Relaxed structures from a DFT study of N on O's site in amorphous In-Ga-Zn oxide (In:Ga:Zn = 5:1:3)

They can include metastable forms and reference structures, such as a clean host or a free molecule. Learned potentials proposed many of the starting structures, and made any amorphous part.

A periodic cell (Ga8In40NO95Zn24, charge +1), relaxed in r2SCAN:
168
Lattice="12.9606 0 0 0 12.9606 0 0 0 12.9606" pbc="T T T"
O 10.489 2.191 0.049
In 11.473 0.297 0.365
O 2.029 4.788 0.417
In 2.254 6.949 0.418
In 6.552 4.043 0.46
Zn 8.038 11.76 0.452
O 4.524 10.336 0.643
Zn 11.223 3.88 0.727
O 0.431 0.908 0.846
Ga 3.616 3.526 0.826
O 6.712 7.689 0.833
O 8.967 9.95 0.825
O 4.721 5.058 0.93
O 10.567 5.748 1.079
O 6.484 12.747 1.23
O 5.3 2.471 1.327
O 9.84 12.381 1.342
Zn 0.864 11.8 1.357
O 2.77 12.588 1.531
O 11.686 9.002 1.567
Zn 3.027 9.532 1.704
O 0.721 6.765 1.906
Ga 10.445 10.519 1.894
Zn 11.716 7.045 2.015
O 3.53 7.555 2.037
Zn 1.749 1.301 2.22
O 12.426 3.561 2.168
O 7.315 4.926 2.247
Zn 5.431 11.302 2.213
In 1.079 4.717 2.296
In 5.476 6.496 2.267
O 2.685 3.053 2.43
In 7.868 8.805 2.362
Zn 9.228 5.496 2.487
O 1.491 10.393 2.623
Zn 9.479 0.772 2.685
O 11.98 11.34 2.713
In 6.029 1.206 2.834
O 7.994 1.825 3.305
O 4.033 10.22 3.313
O 6.811 10.438 3.335
O 11.226 1.279 3.371
O 8.855 7.154 3.421
O 9.514 9.892 3.405
In 12.844 9.405 3.505
Ga 11.657 2.994 3.731
Zn 7.307 3.682 3.727
O 6.271 7.812 3.671
In 2.833 11.911 3.689
O 4.952 12.741 3.782
O 1.289 0.473 3.929
O 10.193 4.157 3.866
In 2.665 7.156 3.896
In 3.918 3.802 3.968
O 11.713 7.542 3.968
O 1.901 5.184 4.126
O 4.54 5.756 4.107
O 5.657 2.742 4.379
In 11.537 12.348 4.429
O 9.478 12.576 4.445
In 5.283 9.383 4.689
O 1.138 8.205 4.832
In 10.039 8.388 4.838
In 8.215 10.997 4.816
O 0.085 2.975 5.027
Zn 8.437 1.073 5.18
In 7.488 6.878 5.163
O 11.559 10.082 5.259
O 7.467 4.765 5.357
Ga 0.71 1.293 5.463
O 3.788 8.1 5.486
O 8.079 8.996 5.548
Zn 12.612 7.109 5.689
O 3.166 12.178 5.727
In 9.564 4.531 5.77
In 5.18 12.534 5.931
O 7.294 12.621 5.946
O 3.287 3.636 5.954
In 1.236 4.549 6.033
O 12.323 0.196 6.142
O 9.477 6.684 6.21
O 8.53 2.526 6.344
O 12.28 5.363 6.369
In 4.453 6.248 6.355
O 5.571 10.447 6.483
In 6.371 3.152 6.68
O 1.165 10.529 6.652
O 2.299 6.334 6.848
O 6.256 7.148 6.844
In 2.074 8.593 6.789
N 4.394 4.198 6.934
Ga 12.394 10.036 6.912
O 1.762 1.429 6.994
O 5.22 1.312 7.167
Zn 7.243 9.531 7.241
Zn 3.532 2.25 7.34
O 12.83 8.259 7.368
In 1.979 12.217 7.449
O 8.781 10.708 7.472
O 9.944 4.354 7.779
Zn 7.997 12.428 7.83
Zn 11.591 0.031 7.973
O 1.149 4.073 8.2
O 11.546 10.991 8.213
In 12.001 4.506 8.288
In 9.189 2.437 8.409
In 9.571 6.492 8.355
O 3.11 9.025 8.517
O 9.668 0.382 8.556
O 3.701 12.079 8.559
O 7.092 2.901 8.709
O 10.36 8.376 8.745
Ga 9.961 10.151 8.738
In 4.742 10.311 8.703
O 11.845 2.466 8.829
In 2.385 5.735 8.868
O 0.487 12.914 8.896
In 1.078 2.019 9.017
In 6.302 7.168 8.986
O 6.479 9.203 8.962
O 6.51 12.224 9.047
O 4.425 6.298 9.15
In 4.936 0.621 9.287
O 3.336 2.044 9.318
O 7.862 5.856 9.3
In 12.343 7.979 9.546
O 11.27 5.992 9.582
O 1.289 7.178 9.845
In 7.406 4.047 10.438
O 9.391 2.915 10.469
O 0.416 9.798 10.478
O 9.803 10.639 10.49
Zn 9.779 12.565 10.451
In 2.389 8.835 10.564
O 2.724 4.857 10.744
In 0.149 11.859 10.713
Zn 3.821 3.207 10.774
O 4.082 10.121 10.872
Zn 6.845 11.85 10.895
O 0.692 2.497 11.04
In 11.467 2.538 10.96
Ga 4.452 5.963 11.017
O 11.495 0.34 11.135
O 5.391 4.371 11.202
O 6.117 7.216 11.178
O 5.128 0.014 11.386
O 1.963 12.535 11.492
Zn 1.056 4.339 11.7
O 12.048 7.692 11.666
O 8.365 12.869 11.745
In 10.694 6.187 11.824
O 9.129 7.609 11.764
Zn 8.905 9.543 11.796
O 11.982 4.457 11.911
O 3.649 7.396 11.876
O 7.048 10.281 11.952
Zn 8.8 1.774 12.078
O 7.052 2.487 12.126
In 5.392 9 12.179
Zn 1.663 1.302 12.302
O 8.008 5.094 12.271
Ga 7.567 6.867 12.288
In 3.637 11.761 12.336
O 3.305 2.34 12.443
In 12.73 9.297 12.682
Zn 5.784 1.138 12.803
O 12.527 11.37 12.835
O 1.819 8.986 12.905

A periodic cell (Ga8In40NO95Zn24, charge +1), relaxed in HSE06:
168
Lattice="12.9606 0 0 0 12.9606 0 0 0 12.9606" pbc="T T T"
O 10.513 2.188 0.026
In 11.486 0.293 0.333
O 2.034 4.802 0.423
In 2.268 6.95 0.436
In 6.553 4.041 0.464
Zn 8.062 11.779 0.455
O 4.507 10.337 0.614
Zn 11.25 3.878 0.727
Ga 3.624 3.529 0.83
O 6.716 7.681 0.845
O 8.964 9.968 0.834
O 0.422 0.913 0.854
O 4.735 5.051 0.949
O 10.58 5.752 1.083
O 6.489 12.748 1.229
O 5.305 2.466 1.313
O 9.874 12.396 1.342
Zn 0.873 11.807 1.367
O 11.696 9.017 1.561
O 2.759 12.599 1.577
Zn 3.021 9.543 1.708
O 0.734 6.75 1.915
Ga 10.45 10.523 1.899
Zn 11.734 7.059 2.021
O 3.525 7.559 2.053
Zn 1.744 1.305 2.239
O 12.424 3.583 2.2
O 7.326 4.914 2.24
Zn 5.423 11.308 2.201
In 1.09 4.714 2.297
In 5.473 6.499 2.272
O 2.694 3.069 2.432
In 7.869 8.799 2.355
Zn 9.232 5.506 2.492
O 1.484 10.39 2.639
Zn 9.497 0.781 2.695
O 11.97 11.335 2.749
In 6.02 1.21 2.821
O 7.98 1.812 3.301
O 4.035 10.243 3.305
O 6.803 10.413 3.309
O 11.213 1.302 3.436
O 8.845 7.166 3.426
O 9.508 9.889 3.398
In 12.837 9.421 3.52
Zn 7.291 3.68 3.726
O 6.265 7.801 3.682
In 2.836 11.925 3.693
Ga 11.661 3.015 3.764
O 4.971 12.748 3.784
O 10.195 4.169 3.9
In 2.647 7.144 3.894
O 1.304 0.491 3.953
In 3.916 3.802 3.97
O 11.704 7.569 3.975
O 1.892 5.181 4.131
O 4.521 5.751 4.091
O 5.642 2.742 4.353
In 11.515 12.355 4.443
O 9.464 12.565 4.442
In 5.261 9.373 4.666
O 1.136 8.205 4.827
In 10.028 8.399 4.832
In 8.192 10.993 4.771
O 0.087 2.983 5.056
Zn 8.405 1.064 5.17
In 7.49 6.893 5.172
O 7.451 4.779 5.349
O 11.558 10.076 5.272
Ga 0.7 1.297 5.476
O 3.776 8.092 5.468
O 8.088 9.013 5.546
Zn 12.606 7.119 5.69
O 3.175 12.184 5.725
In 9.517 4.531 5.776
In 5.184 12.528 5.919
O 7.293 12.587 5.938
O 3.308 3.636 5.955
In 1.252 4.553 6.041
O 12.322 0.188 6.142
O 9.467 6.684 6.219
O 8.483 2.52 6.346
In 4.453 6.242 6.327
O 12.32 5.376 6.388
O 5.548 10.436 6.452
In 6.355 3.152 6.689
O 1.174 10.528 6.666
O 6.244 7.124 6.837
In 2.065 8.585 6.776
N 4.401 4.196 6.888
O 2.318 6.329 6.851
Ga 12.402 10.038 6.916
O 1.759 1.422 7.004
O 5.219 1.3 7.161
Zn 7.228 9.562 7.232
Zn 3.534 2.247 7.343
O 12.838 8.266 7.373
In 1.985 12.219 7.439
O 8.774 10.69 7.525
O 9.96 4.338 7.759
Zn 8.011 12.423 7.827
Zn 11.598 0.019 7.976
O 1.166 4.076 8.199
O 11.544 10.983 8.214
In 12.013 4.507 8.276
In 9.166 2.449 8.406
In 9.585 6.483 8.357
O 3.075 8.996 8.513
O 9.674 0.407 8.551
O 3.696 12.043 8.556
O 7.1 2.953 8.701
In 4.697 10.263 8.675
O 11.877 2.489 8.844
O 10.373 8.362 8.757
Ga 9.973 10.134 8.758
In 2.388 5.745 8.866
O 6.427 9.186 8.931
O 0.506 12.91 8.902
In 1.08 2.021 9.02
In 6.296 7.156 8.974
O 6.528 12.262 9.052
O 4.423 6.303 9.156
In 4.92 0.584 9.274
O 3.35 2.023 9.319
O 7.871 5.878 9.298
In 12.346 7.969 9.543
O 11.279 5.982 9.569
O 1.28 7.168 9.848
In 7.401 4.064 10.44
Zn 9.792 12.559 10.447
O 9.398 2.92 10.454
O 0.426 9.801 10.483
O 9.805 10.633 10.5
In 2.373 8.812 10.569
O 2.726 4.86 10.729
In 0.171 11.855 10.713
Zn 3.817 3.208 10.771
O 4.064 10.091 10.854
Zn 6.859 11.848 10.888
O 0.693 2.492 11.039
In 11.473 2.545 10.952
Ga 4.448 5.962 11.011
O 11.514 0.333 11.122
O 5.389 4.377 11.193
O 6.117 7.228 11.177
O 5.122 0.008 11.379
O 1.965 12.522 11.521
Zn 1.071 4.33 11.703
O 12.033 7.719 11.653
O 8.377 12.874 11.744
In 10.715 6.2 11.838
O 9.133 7.592 11.795
Zn 8.903 9.533 11.806
O 11.979 4.464 11.907
O 3.647 7.385 11.883
O 7.039 10.265 11.934
Zn 8.809 1.788 12.057
O 7.061 2.498 12.13
In 5.388 9 12.158
Zn 1.664 1.299 12.312
O 7.976 5.094 12.266
Ga 7.558 6.866 12.29
In 3.653 11.732 12.28
O 3.29 2.362 12.446
In 12.735 9.303 12.681
Zn 5.81 1.129 12.792
O 12.543 11.368 12.836
O 1.806 8.959 12.9

A periodic cell (Ga8In40NO95Zn24, net moment 1 μB), relaxed in r2SCAN:
168
Lattice="12.9606 0 0 0 12.9606 0 0 0 12.9606" pbc="T T T"
O 10.482 2.221 0.088
O 2.056 4.809 0.399
In 2.271 6.967 0.393
Zn 8.011 11.745 0.426
In 11.487 0.359 0.501
In 6.563 4.047 0.456
O 4.535 10.35 0.647
Zn 11.204 3.918 0.732
Ga 3.629 3.545 0.833
O 6.696 7.689 0.826
O 8.948 9.935 0.831
O 0.468 0.945 0.862
O 4.738 5.081 0.873
O 10.526 5.775 1.063
O 6.475 12.755 1.231
O 5.304 2.482 1.317
Zn 0.935 11.814 1.319
O 9.813 12.357 1.332
O 11.671 9.028 1.578
O 2.778 12.622 1.611
Zn 3.038 9.541 1.716
O 0.686 6.792 1.794
Ga 10.432 10.534 1.909
Zn 11.697 7.057 1.995
O 3.527 7.549 2.04
O 12.42 3.631 2.165
Zn 5.436 11.31 2.244
Zn 1.758 1.334 2.269
In 1.087 4.767 2.266
O 7.289 4.92 2.263
In 5.457 6.453 2.285
O 2.671 3.095 2.405
In 7.853 8.802 2.375
Zn 9.206 5.488 2.493
O 1.484 10.392 2.623
Zn 9.389 0.709 2.689
In 5.993 1.226 2.841
O 11.966 11.35 2.753
O 11.204 1.305 3.08
O 7.962 1.802 3.346
O 4.033 10.213 3.335
O 8.844 7.152 3.421
O 9.511 9.879 3.408
O 6.826 10.442 3.371
In 12.817 9.423 3.522
Ga 11.597 2.987 3.665
O 6.247 7.776 3.679
In 2.805 11.909 3.71
Zn 7.269 3.683 3.761
O 10.127 4.14 3.825
O 4.946 12.735 3.779
O 1.173 0.48 3.944
In 2.669 7.179 3.909
O 11.722 7.496 3.937
In 3.798 3.711 4.114
O 1.763 5.303 4.124
O 4.464 5.678 4.114
In 11.738 12.606 4.338
O 5.619 2.747 4.386
O 9.607 12.609 4.489
In 5.303 9.379 4.705
O 1.142 8.237 4.841
In 10.054 8.363 4.84
In 8.307 11.013 4.828
O 12.742 2.934 5.118
Zn 8.485 1.066 5.202
In 7.501 6.863 5.173
O 11.549 9.928 5.289
O 2.465 2.928 5.445
O 7.535 4.749 5.373
Ga 0.929 1.482 5.5
O 3.805 8.076 5.499
O 8.068 8.997 5.54
Zn 12.632 7.116 5.666
O 3.146 12.208 5.728
In 9.645 4.543 5.77
In 5.179 12.556 5.917
O 7.319 12.618 5.927
In 1.125 4.506 5.97
O 12.467 0.237 6.147
O 9.483 6.691 6.213
In 4.459 6.182 6.337
O 8.626 2.508 6.379
O 12.222 5.397 6.39
O 5.55 10.467 6.493
O 1.178 10.496 6.669
In 6.523 3.115 6.773
O 2.323 6.254 6.828
O 6.238 7.144 6.821
In 2.098 8.568 6.801
N 4.648 4.142 6.91
Ga 12.408 9.976 6.907
O 5.196 1.334 7.127
O 1.789 1.344 7.171
Zn 3.52 2.484 7.16
Zn 7.239 9.54 7.226
O 12.883 8.215 7.406
O 8.773 10.718 7.464
In 1.939 12.204 7.466
O 9.95 4.379 7.797
Zn 8.003 12.446 7.836
Zn 11.635 12.94 7.909
O 1.125 4.077 8.197
O 11.554 10.955 8.182
In 12.002 4.528 8.324
In 9.564 6.5 8.364
In 9.329 2.417 8.451
O 3.141 8.982 8.531
O 9.714 0.343 8.567
O 3.651 12.055 8.606
O 10.362 8.383 8.724
Ga 9.962 10.16 8.723
In 4.751 10.322 8.69
O 7.205 2.79 8.77
O 11.814 2.497 8.879
In 2.339 5.746 8.871
O 6.477 9.187 8.941
In 1.101 2.01 9.049
In 6.283 7.151 8.956
O 6.474 12.226 9.005
O 0.44 12.896 8.974
O 4.419 6.233 9.106
In 4.893 0.654 9.202
O 3.377 2.134 9.256
O 7.844 5.835 9.273
O 11.258 6.016 9.61
In 12.337 8.007 9.566
O 1.275 7.18 9.889
In 7.441 4.025 10.441
O 9.431 2.932 10.513
O 0.424 9.817 10.502
O 9.818 10.634 10.483
Zn 9.822 12.563 10.481
In 2.391 8.85 10.567
O 2.733 4.862 10.735
Zn 3.848 3.208 10.761
In 0.137 11.881 10.785
O 4.107 10.112 10.867
Zn 6.838 11.889 10.857
In 11.495 2.537 11.016
Ga 4.455 5.951 10.994
O 0.717 2.502 11.06
O 11.489 0.358 11.241
O 5.418 4.371 11.174
O 6.114 7.215 11.154
O 5.133 0.047 11.347
O 1.971 12.527 11.567
Zn 1.07 4.354 11.704
O 9.109 7.616 11.732
O 12.01 7.742 11.678
O 8.361 12.87 11.728
In 10.69 6.203 11.822
O 3.657 7.4 11.846
Zn 8.905 9.551 11.794
O 12.004 4.479 11.925
O 7.045 10.31 11.927
Zn 8.819 1.764 12.09
O 7.073 2.486 12.142
In 5.41 8.995 12.185
Zn 1.703 1.322 12.331
O 8.016 5.101 12.271
Ga 7.557 6.869 12.278
In 3.693 11.748 12.281
O 3.338 2.359 12.439
In 12.749 9.309 12.717
Zn 5.777 1.149 12.792
O 1.848 9.015 12.898
O 12.536 11.386 12.885

A periodic cell (Ga8In40NO95Zn24, net moment 1 μB), relaxed in HSE06:
168
Lattice="12.9606 0 0 0 12.9606 0 0 0 12.9606" pbc="T T T"
O 10.509 2.209 0.062
In 11.495 0.335 0.438
O 2.061 4.818 0.403
In 2.289 6.964 0.407
Zn 8.027 11.757 0.425
In 6.551 4.042 0.461
O 4.508 10.367 0.598
Zn 11.233 3.908 0.731
Ga 3.626 3.538 0.844
O 6.695 7.688 0.83
O 8.941 9.954 0.841
O 0.442 0.951 0.872
O 4.74 5.069 0.901
O 10.534 5.77 1.061
O 6.478 12.755 1.226
O 5.299 2.472 1.303
Zn 0.96 11.83 1.32
O 9.848 12.37 1.33
O 11.677 9.046 1.566
Zn 3.027 9.557 1.707
O 2.736 12.678 1.732
O 0.689 6.784 1.776
Ga 10.436 10.539 1.919
Zn 11.707 7.07 1.992
O 3.523 7.553 2.054
O 12.417 3.661 2.198
Zn 5.417 11.323 2.228
Zn 1.699 1.352 2.325
In 1.09 4.777 2.263
O 7.285 4.916 2.255
In 5.451 6.448 2.295
O 2.657 3.111 2.413
In 7.852 8.797 2.368
Zn 9.203 5.497 2.494
O 1.47 10.386 2.628
Zn 9.405 0.732 2.685
In 5.979 1.231 2.827
O 11.946 11.341 2.807
O 11.181 1.36 3.147
O 7.941 1.799 3.337
O 4.029 10.238 3.317
O 6.815 10.419 3.34
O 8.827 7.162 3.424
O 9.505 9.868 3.4
In 12.804 9.439 3.535
Ga 11.595 3.036 3.705
O 6.235 7.766 3.686
In 2.792 11.92 3.731
Zn 7.231 3.687 3.758
O 4.977 12.735 3.785
O 10.123 4.175 3.858
In 2.658 7.178 3.909
O 11.713 7.514 3.931
O 1.123 0.493 3.999
In 3.777 3.708 4.116
O 1.743 5.32 4.12
O 4.441 5.669 4.112
O 5.585 2.747 4.349
In 11.726 12.654 4.335
O 9.592 12.603 4.468
In 5.282 9.379 4.673
O 1.142 8.245 4.835
In 10.044 8.363 4.835
In 8.291 11.012 4.773
Zn 8.459 1.059 5.184
O 12.737 2.973 5.155
In 7.497 6.881 5.178
O 11.546 9.873 5.32
O 7.505 4.764 5.364
Ga 0.879 1.501 5.538
O 2.462 2.954 5.467
O 3.796 8.08 5.481
O 8.074 9.014 5.529
Zn 12.626 7.141 5.665
O 3.166 12.21 5.731
In 9.577 4.542 5.778
In 5.197 12.552 5.897
O 7.329 12.582 5.918
In 1.142 4.53 5.978
O 12.412 0.27 6.158
O 9.467 6.688 6.224
In 4.462 6.18 6.308
O 8.577 2.501 6.383
O 12.276 5.435 6.428
O 5.533 10.458 6.461
O 1.178 10.513 6.669
In 6.515 3.115 6.798
O 2.354 6.253 6.831
O 6.229 7.12 6.816
In 2.09 8.572 6.781
N 4.663 4.148 6.905
Ga 12.415 9.979 6.922
O 5.204 1.324 7.115
O 1.777 1.337 7.175
Zn 3.519 2.478 7.16
Zn 7.235 9.565 7.211
O 12.909 8.23 7.424
O 8.778 10.693 7.515
In 1.959 12.207 7.463
O 9.971 4.361 7.775
Zn 8.029 12.434 7.825
Zn 11.641 12.933 7.926
O 1.143 4.079 8.206
O 11.558 10.949 8.198
In 12.019 4.526 8.313
In 9.585 6.487 8.366
In 9.314 2.428 8.452
O 3.107 8.969 8.515
O 9.718 0.368 8.567
In 4.721 10.273 8.639
O 3.654 12.021 8.62
O 10.386 8.363 8.737
Ga 9.979 10.136 8.745
O 7.215 2.831 8.777
O 11.847 2.514 8.893
In 2.353 5.746 8.865
In 6.285 7.137 8.947
O 6.439 9.166 8.904
O 6.497 12.251 8.994
O 0.473 12.888 8.985
In 1.105 2.011 9.052
O 4.422 6.246 9.119
In 4.899 0.627 9.172
O 3.397 2.107 9.254
O 7.86 5.849 9.272
O 11.268 5.998 9.606
In 12.352 7.99 9.563
O 1.277 7.157 9.891
O 9.443 2.936 10.502
In 7.441 4.04 10.452
O 0.45 9.811 10.503
O 9.817 10.623 10.495
Zn 9.835 12.55 10.472
In 2.387 8.812 10.561
O 2.741 4.859 10.72
Zn 3.845 3.202 10.759
O 4.116 10.051 10.824
In 0.17 11.866 10.781
Zn 6.869 11.88 10.835
In 11.505 2.539 11.007
Ga 4.456 5.945 10.99
O 0.724 2.484 11.062
O 11.513 0.344 11.212
O 5.419 4.371 11.171
O 6.125 7.221 11.152
O 5.147 0.047 11.319
O 1.975 12.495 11.633
Zn 1.09 4.336 11.706
O 12.007 7.764 11.665
O 8.377 12.871 11.725
In 10.722 6.212 11.833
O 9.121 7.595 11.768
Zn 8.906 9.537 11.809
O 12.009 4.478 11.922
O 3.666 7.384 11.856
O 7.037 10.297 11.912
Zn 8.828 1.775 12.07
In 3.738 11.693 12.141
O 7.082 2.494 12.151
In 5.419 8.982 12.179
O 7.984 5.095 12.275
Ga 7.555 6.862 12.283
Zn 1.706 1.312 12.357
O 3.322 2.373 12.442
In 12.764 9.308 12.719
Zn 5.8 1.136 12.783
O 1.846 8.988 12.885
O 12.559 11.379 12.881

A periodic cell (Ga8In40NO95Zn24, charge -1), relaxed in r2SCAN:
168
Lattice="12.9606 0 0 0 12.9606 0 0 0 12.9606" pbc="T T T"
O 10.506 2.235 0.087
In 6.587 4.043 0.45
In 2.263 6.943 0.381
Zn 8.005 11.731 0.41
In 11.525 0.38 0.547
O 2.078 4.771 0.451
Zn 11.265 3.93 0.746
O 4.523 10.354 0.651
O 4.766 5.085 0.815
O 6.679 7.686 0.821
O 8.923 9.92 0.837
O 0.508 0.981 0.901
Ga 3.662 3.539 0.916
O 10.529 5.772 1.052
Zn 1.062 11.884 1.214
O 6.46 12.725 1.196
O 5.346 2.48 1.314
O 9.832 12.328 1.293
O 11.662 9.033 1.558
O 0.661 6.753 1.716
Zn 3.018 9.536 1.714
O 2.825 12.716 1.692
Ga 10.418 10.517 1.91
Zn 11.711 7.055 1.983
O 3.492 7.57 2.027
O 12.457 3.65 2.2
O 7.3 4.911 2.253
In 5.405 6.43 2.283
Zn 5.416 11.291 2.259
Zn 1.781 1.404 2.354
In 1.157 4.763 2.356
In 7.835 8.785 2.387
O 2.752 3.149 2.527
Zn 9.204 5.497 2.476
O 1.472 10.444 2.561
Zn 9.423 0.642 2.677
In 6.035 1.18 2.804
O 11.917 11.327 2.795
O 11.231 1.289 3.017
O 8.023 1.755 3.283
O 8.842 7.149 3.423
O 9.495 9.86 3.411
O 4.002 10.191 3.358
O 6.813 10.424 3.383
In 12.812 9.464 3.509
Ga 11.571 2.978 3.653
Zn 7.374 3.635 3.725
O 6.224 7.746 3.677
In 2.789 11.914 3.715
O 10.086 4.121 3.799
O 4.968 12.705 3.769
In 2.667 7.19 3.93
O 11.733 7.519 3.908
O 1.099 0.472 3.965
O 4.294 5.674 3.992
O 1.397 5.548 4.228
O 5.77 2.631 4.342
In 11.779 12.635 4.341
In 3.97 3.645 4.412
O 9.636 12.608 4.501
In 5.289 9.355 4.716
O 1.163 8.341 4.824
In 10.062 8.346 4.849
In 8.326 11.004 4.831
Zn 8.482 1.071 5.175
O 12.555 2.899 5.21
In 7.488 6.846 5.171
O 2.247 2.914 5.298
O 7.554 4.744 5.332
O 11.529 9.908 5.314
Ga 0.88 1.517 5.514
O 3.812 8.046 5.542
O 8.052 8.983 5.538
Zn 12.722 7.069 5.563
O 3.145 12.232 5.724
In 9.662 4.532 5.766
In 5.188 12.561 5.895
O 7.328 12.612 5.911
In 1.068 4.494 5.996
O 12.49 0.204 6.187
O 9.473 6.683 6.208
O 8.609 2.508 6.361
O 12.183 5.43 6.425
In 4.419 6.133 6.412
O 5.536 10.47 6.495
N 4.546 4.065 6.559
In 6.453 3.15 6.724
O 1.178 10.51 6.701
O 6.227 7.102 6.827
In 2.09 8.573 6.817
O 2.277 6.276 6.874
Ga 12.409 9.967 6.915
O 5.168 1.318 7.127
O 1.803 1.384 7.186
Zn 3.489 2.532 7.191
Zn 7.236 9.54 7.218
O 12.899 8.213 7.413
O 8.776 10.719 7.442
In 1.936 12.236 7.459
O 9.935 4.369 7.802
Zn 8.008 12.448 7.817
Zn 11.637 12.938 7.931
O 1.111 4.087 8.226
O 11.556 10.952 8.198
In 11.982 4.527 8.341
In 9.285 2.413 8.428
In 9.563 6.501 8.351
O 9.711 0.345 8.571
O 3.133 8.985 8.551
O 3.625 12.052 8.645
O 7.171 2.815 8.731
O 10.355 8.387 8.71
Ga 9.956 10.163 8.713
In 4.744 10.322 8.676
O 11.832 2.496 8.899
In 2.317 5.755 8.905
O 6.473 9.186 8.928
In 6.277 7.149 8.955
O 6.478 12.222 8.985
O 0.457 12.909 8.999
In 1.105 2.024 9.072
O 4.399 6.258 9.119
In 4.897 0.66 9.173
O 3.379 2.141 9.287
O 7.848 5.845 9.275
O 11.242 6.022 9.62
In 12.335 8.021 9.556
O 1.259 7.179 9.944
In 7.442 4.024 10.422
O 9.425 2.917 10.495
O 0.432 9.839 10.503
O 9.778 10.639 10.47
Zn 9.838 12.566 10.492
In 2.389 8.852 10.583
Zn 3.856 3.21 10.796
O 2.734 4.864 10.766
In 0.155 11.897 10.805
Zn 6.864 11.888 10.831
O 4.133 10.093 10.862
In 11.497 2.536 11.023
Ga 4.462 5.949 11.003
O 0.732 2.489 11.093
O 5.431 4.372 11.143
O 6.119 7.213 11.151
O 5.157 0.064 11.315
O 11.497 0.359 11.259
O 9.1 7.617 11.74
O 11.958 7.799 11.657
O 1.971 12.499 11.691
O 8.363 12.874 11.723
Zn 1.088 4.335 11.758
In 10.695 6.213 11.824
Zn 8.898 9.545 11.796
O 12.018 4.485 11.924
O 3.67 7.398 11.86
O 7.033 10.314 11.919
Zn 8.834 1.767 12.095
O 7.085 2.487 12.122
In 5.415 8.976 12.208
In 3.761 11.73 12.221
O 8.03 5.099 12.256
Ga 7.554 6.86 12.28
Zn 1.745 1.345 12.375
O 3.378 2.365 12.485
In 12.755 9.325 12.72
Zn 5.767 1.168 12.776
O 1.847 9.005 12.871
O 12.563 11.409 12.9
